Relaxed structures from a DFT study of Sb substituting for Si at the coincidence interface of B20 CoSi(001) with O-terminated α-quartz SiO2(0001)

They can include metastable forms and reference structures, such as a clean host or a free molecule. Learned potentials proposed many of the starting structures, and made any amorphous part.

A slab (Co81O84SbSi115, net moment 17.8 μB), relaxed in r2SCAN with the first 53 atoms held:
281
Lattice="8.7644 0 0 -4.3822 17.5288 0 0 0 35.24" pbc="T T F"
Si 1.779 1.91 15.223
Si 1.935 6.838 15.227
Si 5.923 9.866 15.174
Si 1.665 12.05 15.224
Si -2.712 14.77 15.237
Si 5.79 0.029 15.268
Si 5.902 5.007 15.296
O 5.599 11.293 15.894
O 2.257 5.487 15.989
O 2.32 0.68 16.086
O -2.026 13.551 16.119
O 5.605 1.396 16.151
O 0.958 2.953 16.174
O -3.425 15.816 16.23
O 1.158 16.252 16.186
O 5.63 6.295 16.271
O 6.083 8.739 16.335
O 1.351 13.187 16.349
O 1.503 8 16.36
O 1.635 10.843 16.373
O 6.093 3.86 16.478
Si -2.283 12.115 17.011
Si 5.41 2.585 17.376
Si 5.689 7.503 17.513
Co 2.191 9.478 17.699
Si 1.246 11.928 17.727
Si 1.324 3.064 17.773
Si 1.353 16.142 17.834
Si -3.097 16.15 17.826
Co 2.169 0.791 17.932
Co 6.529 5.221 17.875
Co 2.159 5.287 17.875
Si 1.224 7.343 17.906
Co -2.199 9.685 18.043
Co 2.145 14.01 18.05
Co 6.538 0.801 18.093
Co -2.212 14.024 18.121
Si -0.047 0.686 18.599
Si -0.047 5.081 18.567
Si -0.059 9.455 18.641
Si 4.325 13.792 18.649
Co 3.506 2.916 18.703
Si 4.292 5.077 18.677
Si 4.324 9.534 18.676
Co -0.844 11.763 18.687
Si 4.316 0.619 18.761
Co 7.871 2.94 18.836
Co -0.959 7.318 18.767
Co 3.523 7.393 18.766
Si -0.055 13.936 18.759
Co 3.342 11.687 18.855
Co -0.933 16.084 18.909
Co 3.48 16.097 18.883
O 3.846 3.491 6.538
O -0.76 5.774 6.505
O 3.69 8.124 6.611
O -0.449 11.109 6.555
O -0.421 16.078 6.574
O 7.138 1.268 6.732
O 3.511 12.856 6.779
O 1.089 4.451 7.749
O 6.395 2.264 7.754
O 1.15 9.532 7.789
O 1.083 14.443 7.926
O 2.404 15.055 7.934
O 2.388 5.029 8.037
Si -0.182 5.534 7.993
Si 3.532 3.785 8.101
Si 3.532 8.798 8.07
O 2.457 10.096 8.079
Si -0.073 10.657 8.057
Si 3.465 13.757 8.113
Si -0.101 15.626 8.086
Si 7.649 1.364 8.268
O 4.852 14.47 8.534
O 0.299 2 8.615
O 4.867 9.468 8.675
O 0.431 6.813 8.758
O -1.313 9.951 8.803
O -1.335 14.92 8.845
O 2.893 2.533 8.912
O 4.759 4.418 8.935
O 7.415 4.908 8.923
O 0.469 11.815 9.04
O 0.449 16.809 9.043
O 3.005 7.64 9.073
O 7.362 0.179 9.312
O 2.985 12.824 9.345
Si 6.143 9.567 9.649
Si -2.715 14.601 9.603
Si 1.508 2.203 9.672
Si 6.117 4.528 9.796
Si 1.616 7.201 9.772
Si 1.659 12.228 10.036
Si 1.664 17.113 10.048
O 6.435 8.157 10.389
O -2.511 13.23 10.438
O 1.642 0.848 10.518
O 6.431 3.11 10.527
O 1.103 8.462 10.645
O 1.171 3.416 10.684
O -3.093 15.762 10.659
O 1.902 5.98 10.789
O 5.813 10.661 10.8
O 2.12 15.775 10.826
O 5.87 5.644 10.948
O 2.118 10.938 10.897
O 5.53 0.693 11.112
O 1.069 13.342 11.061
Si -2.837 12.093 11.519
Si -2.985 17.127 11.494
Si 1.472 4.679 11.627
Si 6.085 7.118 11.561
Si 1.506 9.652 11.634
Si 5.979 2.116 11.723
Si 1.544 14.668 11.843
O 4.732 7.599 12.31
O 4.551 12.431 12.309
O 0.101 4.943 12.449
O 0.128 10.051 12.371
O 4.407 17.282 12.363
O 4.73 2.75 12.513
O -1.695 17.081 12.464
O -1.658 12.009 12.644
O 0.272 15.274 12.617
O 7.235 1.896 12.723
O 2.69 4.416 12.651
O -1.486 7.055 12.671
O 2.618 9.188 12.703
O 2.718 14.29 12.893
Si 8.18 0.796 13.449
Si 3.839 8.403 13.372
Si -0.638 11.012 13.387
Si -0.65 16.326 13.415
Si 3.779 3.596 13.491
Si -0.539 6.011 13.468
Si 3.831 13.283 13.467
O 0.698 1.522 14.086
O 0.284 17.456 14.109
O 0.655 6.792 14.223
O 4.75 9.492 14.163
O 0.442 11.906 14.204
O 4.721 4.652 14.303
O 4.941 14.138 14.266
O -1.427 10.051 14.434
O 3.054 2.633 14.541
O 3.241 7.379 14.456
O 3.068 12.246 14.478
O -1.493 15.451 14.476
O 7.267 0.054 14.585
O 7.304 5.21 14.551
Co 1.253 2.032 20.021
Si 6.476 4.248 20.004
Si 2.145 4.279 20.014
Co 5.619 6.397 20.033
Si 2.135 8.65 20.031
Co 1.221 10.748 19.998
Co 5.622 2.048 20.084
Co 1.255 6.415 20.051
Si 6.48 8.628 20.068
Co 5.624 10.804 20.124
Si -2.287 12.989 20.1
Si 2.11 13.036 20.117
Co -3.166 15.18 20.122
Si -2.279 17.412 20.116
Si 2.131 17.412 20.125
Co 1.239 15.189 20.171
Si 3.477 2.071 20.881
Si 7.876 2.068 20.898
Co 4.375 4.194 20.942
Si -0.891 6.439 20.856
Si 3.489 6.449 20.872
Si -0.912 10.834 20.867
Si 3.485 10.826 20.918
Si 3.491 15.204 20.948
Co 0.022 4.188 20.959
Co 0.004 8.59 20.977
Co 4.382 8.584 20.981
Co 0.011 12.944 21.004
Co 4.361 12.949 21.04
Si -0.915 15.202 20.97
Co 0.01 17.349 21.044
Co 4.377 17.354 21.032
Co 2.181 5.116 22.212
Co 6.563 5.114 22.173
Co -2.199 9.498 22.23
Co 2.174 9.523 22.22
Co 2.166 0.755 22.252
Co 6.573 0.759 22.266
Si 1.308 2.879 22.293
Si 5.667 2.886 22.285
Si 1.311 7.254 22.266
Si 5.694 7.253 22.271
Si 1.286 11.631 22.328
Si 5.701 11.644 22.34
Co -2.212 13.877 22.276
Co 2.193 13.882 22.283
Si -3.09 16.019 22.344
Si 1.298 16.03 22.373
Co 7.794 2.949 23.143
Si -0.071 5.086 23.07
Si 4.311 5.07 23.08
Co -0.939 7.326 23.13
Co 3.439 7.313 23.128
Si -0.084 9.465 23.132
Si 4.316 9.453 23.123
Si -0.07 13.835 23.142
Si -0.072 0.692 23.166
Si 4.273 0.688 23.176
Co 3.444 2.918 23.157
Co -0.932 11.679 23.193
Co 3.411 11.701 23.198
Si 4.327 13.832 23.177
Co -0.969 16.104 23.191
Co 3.425 16.075 23.207
Co 5.607 2.007 24.408
Si 2.119 4.233 24.445
Co 1.243 6.383 24.39
Co 5.631 6.383 24.397
Co 1.285 10.714 24.444
Co 1.238 2.019 24.452
Si 6.508 4.262 24.494
Si 2.141 8.597 24.497
Si 6.531 8.625 24.513
Co 5.622 10.756 24.457
Co 1.299 15.127 24.474
Co -3.142 15.157 24.494
Si -2.231 12.99 24.576
Si 2.148 12.963 24.644
Si -2.285 17.384 24.626
Si 2.105 17.387 24.606
Si -0.916 15.152 25.208
Si 3.473 2.095 25.346
Si 7.87 2.112 25.293
Co -0.006 4.24 25.309
Co 4.379 4.217 25.315
Si -0.866 6.454 25.282
Si 3.517 6.452 25.287
Co 4.387 8.556 25.322
Co -0.018 13.011 25.346
Co 0.008 8.596 25.367
Si -0.781 10.847 25.439
Si 3.491 10.802 25.381
Co 4.413 12.946 25.389
Si 3.535 15.12 25.409
Co 4.302 17.395 25.37
Co -0.029 17.361 25.468
Co 2.162 5.159 26.501
Co 6.481 1.011 26.649
Co 6.56 5.176 26.577
Co -2.227 9.52 26.596
Co 2.157 0.822 26.715
Co 2.229 9.389 26.652
Si 1.273 7.249 26.825
Si 5.649 7.279 26.833
Co -2.18 13.927 26.769
Co 2.222 16.285 26.794
Si 1.243 2.962 26.869
Co 1.187 11.481 26.948
Si 5.754 11.635 26.903
Co 2.178 13.729 26.855
Si 5.629 3.071 26.964
Co 0.232 15.172 27.092
Co -3.89 16.045 27.329
Si -0.12 0.857 27.448
Co 7.85 3.043 27.448
Co -0.924 7.268 27.432
Si -1.614 16.304 27.381
Si 4.36 0.93 27.513
Co 3.407 3.104 27.506
Si 4.412 5.178 27.468
Co 3.445 7.251 27.479
Si 4.397 9.421 27.518
Co 3.544 11.605 27.493
Si -0.026 5.141 27.56
Si -0.24 13.063 27.63
Si 4.461 13.664 27.622
Sb -0.179 9.553 28.091
Si 2.902 15.218 28.614
Si 2.439 5.515 28.785
Si 2.387 10.294 28.864

A slab (Co81O84Si116, net moment 16.7 μB), relaxed in r2SCAN with the first 53 atoms held:
281
Lattice="8.7644 0 0 -4.3822 17.5288 0 0 0 35.24" pbc="T T F"
Si 1.779 1.91 15.223
Si 1.935 6.838 15.227
Si 5.923 9.866 15.174
Si 1.665 12.05 15.224
Si -2.712 14.77 15.237
Si 5.79 0.029 15.268
Si 5.902 5.007 15.296
O 5.599 11.293 15.894
O 2.257 5.487 15.989
O 2.32 0.68 16.086
O -2.026 13.551 16.119
O 5.605 1.396 16.151
O 0.958 2.953 16.174
O -3.425 15.816 16.23
O 1.158 16.252 16.186
O 5.63 6.295 16.271
O 6.083 8.739 16.335
O 1.351 13.187 16.349
O 1.503 8 16.36
O 1.635 10.843 16.373
O 6.093 3.86 16.478
Si -2.283 12.115 17.011
Si 5.41 2.585 17.376
Si 5.689 7.503 17.513
Co 2.191 9.478 17.699
Si 1.246 11.928 17.727
Si 1.324 3.064 17.773
Si 1.353 16.142 17.834
Si -3.097 16.15 17.826
Co 2.169 0.791 17.932
Co 6.529 5.221 17.875
Co 2.159 5.287 17.875
Si 1.224 7.343 17.906
Co -2.199 9.685 18.043
Co 2.145 14.01 18.05
Co 6.538 0.801 18.093
Co -2.212 14.024 18.121
Si -0.047 0.686 18.599
Si -0.047 5.081 18.567
Si -0.059 9.455 18.641
Si 4.325 13.792 18.649
Co 3.506 2.916 18.703
Si 4.292 5.077 18.677
Si 4.324 9.534 18.676
Co -0.844 11.763 18.687
Si 4.316 0.619 18.761
Co 7.871 2.94 18.836
Co -0.959 7.318 18.767
Co 3.523 7.393 18.766
Si -0.055 13.936 18.759
Co 3.342 11.687 18.855
Co -0.933 16.084 18.909
Co 3.48 16.097 18.883
O 3.846 3.485 6.538
O -0.758 5.767 6.503
O 3.689 8.124 6.612
O -0.452 11.11 6.557
O -0.418 16.072 6.574
O 7.14 1.262 6.731
O 3.518 12.847 6.786
O 6.396 2.26 7.751
O 1.089 4.447 7.754
O 1.149 9.533 7.79
O 1.085 14.44 7.927
O 2.406 15.054 7.936
O 2.389 5.027 8.033
Si -0.182 5.531 7.992
Si 3.532 3.783 8.1
Si 3.531 8.798 8.072
O 2.456 10.096 8.08
Si -0.074 10.658 8.058
Si 3.467 13.757 8.116
Si -0.099 15.622 8.087
Si 7.65 1.361 8.267
O 4.854 14.471 8.535
O 0.299 1.999 8.615
O 4.866 9.468 8.676
O 0.431 6.813 8.754
O -1.313 9.951 8.807
O -1.334 14.917 8.846
O 2.893 2.534 8.915
O 4.76 4.417 8.933
O 7.417 4.907 8.924
O 0.468 11.817 9.039
O 0.449 16.806 9.043
O 3.003 7.641 9.075
O 7.363 0.178 9.313
O 2.986 12.823 9.348
Si 6.143 9.565 9.65
Si -2.713 14.598 9.605
Si 1.508 2.2 9.672
Si 6.116 4.526 9.795
Si 1.614 7.199 9.771
Si 1.658 12.227 10.037
Si 1.664 17.11 10.049
O 6.434 8.153 10.387
O -2.512 13.222 10.434
O 1.642 0.84 10.511
O 6.43 3.108 10.526
O 1.101 8.457 10.647
O 1.17 3.408 10.69
O -3.09 15.755 10.666
O 1.899 5.973 10.784
O 5.811 10.655 10.805
O 2.12 15.773 10.826
O 5.869 5.642 10.948
O 2.116 10.935 10.895
O 5.53 0.691 11.112
O 1.069 13.34 11.063
Si -2.837 12.09 11.519
Si -2.984 17.124 11.494
Si 1.472 4.675 11.627
Si 6.085 7.115 11.561
Si 1.506 9.649 11.633
Si 5.979 2.115 11.723
Si 1.544 14.667 11.845
O 4.733 7.597 12.311
O 4.552 12.432 12.309
O 0.128 10.049 12.372
O 4.408 17.282 12.363
O 4.731 2.749 12.513
O 0.102 4.941 12.45
O -1.694 17.083 12.465
O 2.692 4.417 12.649
O -1.657 12.008 12.644
O 0.271 15.273 12.617
O 7.236 1.895 12.722
O -1.485 7.053 12.669
O 2.619 9.187 12.701
O 2.718 14.29 12.894
Si 8.18 0.796 13.449
Si 3.839 8.402 13.371
Si -0.638 11.011 13.387
Si -0.65 16.326 13.415
Si 3.779 3.596 13.49
Si -0.538 6.01 13.468
Si 3.832 13.283 13.467
O 0.699 1.521 14.086
O 0.285 17.455 14.109
O 0.655 6.791 14.222
O 4.751 9.492 14.162
O 0.442 11.906 14.204
O 4.721 4.651 14.303
O 4.941 14.137 14.267
O -1.427 10.051 14.435
O 3.053 2.633 14.54
O 3.242 7.379 14.456
O 3.068 12.245 14.478
O -1.494 15.452 14.476
O 7.267 0.054 14.585
O 7.304 5.21 14.551
Co 1.252 2.032 20.023
Si 6.477 4.247 20.006
Si 2.145 4.278 20.015
Co 1.258 6.413 20.048
Co 5.621 6.396 20.031
Si 2.137 8.651 20.029
Co 1.222 10.751 19.996
Co 5.622 2.048 20.086
Si 6.483 8.629 20.068
Co 5.625 10.806 20.122
Si -2.288 12.99 20.1
Si 2.11 13.036 20.117
Co -3.168 15.181 20.123
Si -2.28 17.412 20.117
Si 2.13 17.412 20.126
Co 1.238 15.189 20.172
Si 3.477 2.071 20.883
Si 7.875 2.069 20.901
Co 4.374 4.193 20.943
Si -0.888 6.438 20.855
Si 3.491 6.447 20.868
Si -0.912 10.834 20.865
Si 3.487 10.827 20.917
Co 0.022 4.186 20.962
Co 0.006 8.59 20.97
Co 4.386 8.583 20.978
Co 0.009 12.946 21.003
Co 4.36 12.95 21.041
Si -0.917 15.204 20.971
Si 3.489 15.205 20.95
Co 0.009 17.35 21.045
Co 4.375 17.355 21.035
Co 2.186 5.117 22.215
Co 6.565 5.113 22.176
Co -2.203 9.502 22.23
Co 2.18 9.522 22.216
Co 2.163 0.756 22.254
Co 6.572 0.759 22.27
Si 1.308 2.879 22.297
Si 5.668 2.887 22.289
Si 1.311 7.252 22.258
Si 5.699 7.252 22.267
Si 1.288 11.631 22.323
Si 5.701 11.645 22.341
Co -2.219 13.879 22.276
Co 2.191 13.882 22.285
Si -3.095 16.02 22.347
Si 1.296 16.031 22.375
Co 7.792 2.95 23.15
Si -0.073 5.084 23.074
Si 4.315 5.065 23.083
Co -0.937 7.32 23.123
Co 3.449 7.305 23.121
Si -0.083 9.466 23.115
Si 4.325 9.455 23.121
Si -0.077 13.841 23.137
Si -0.074 0.692 23.171
Si 4.271 0.689 23.18
Co 3.444 2.917 23.161
Co -0.932 11.678 23.193
Co 3.416 11.703 23.199
Si 4.323 13.832 23.18
Co -0.975 16.108 23.191
Co 3.421 16.077 23.212
Co 5.606 2.008 24.414
Co 1.248 6.377 24.381
Co 5.633 6.383 24.395
Co 1.289 10.708 24.435
Co 1.235 2.02 24.457
Si 2.121 4.231 24.453
Si 6.512 4.265 24.506
Si 2.15 8.585 24.464
Si 6.538 8.626 24.511
Co 5.634 10.758 24.47
Co 1.293 15.131 24.475
Co -3.155 15.158 24.5
Si -2.241 12.993 24.577
Si 2.139 12.959 24.644
Si -2.29 17.385 24.63
Si 2.1 17.389 24.613
Si -0.933 15.154 25.207
Si 7.87 2.118 25.302
Co -0.006 4.248 25.318
Co 4.383 4.219 25.321
Si -0.86 6.458 25.294
Si 3.522 6.453 25.286
Co 0.025 8.575 25.313
Co 4.4 8.55 25.315
Co -0.036 13.037 25.326
Si 3.47 2.096 25.351
Si 3.503 10.802 25.374
Si -0.779 10.858 25.442
Co 4.404 12.935 25.405
Si 3.523 15.117 25.419
Co 4.299 17.395 25.38
Co -0.035 17.359 25.477
Co 2.164 5.17 26.5
Co 6.56 5.195 26.587
Co 2.229 9.385 26.59
Co -2.174 9.521 26.608
Co 2.153 0.822 26.721
Co 6.483 1.013 26.656
Co -2.211 13.919 26.781
Co 2.197 16.279 26.796
Si 1.245 2.974 26.87
Si 1.267 7.274 26.874
Si 5.663 7.305 26.873
Co 1.131 11.471 26.865
Si 5.727 11.608 26.936
Co 2.158 13.717 26.851
Si 5.632 3.082 26.979
Co 0.21 15.15 27.093
Co -3.916 16.039 27.34
Co -0.911 7.355 27.434
Si -1.632 16.295 27.385
Si -0.119 0.869 27.455
Si 4.359 0.937 27.516
Co 3.409 3.104 27.502
Co 7.853 3.061 27.455
Si 4.401 5.187 27.473
Co 3.449 7.266 27.459
Si 4.374 9.419 27.522
Si -0.047 9.474 27.54
Co 3.48 11.551 27.506
Si -0.036 5.18 27.573
Si -0.268 13.025 27.611
Si 4.424 13.629 27.636
Si 2.878 15.207 28.612
Si 2.404 5.6 28.777
Si 1.961 10.364 28.759
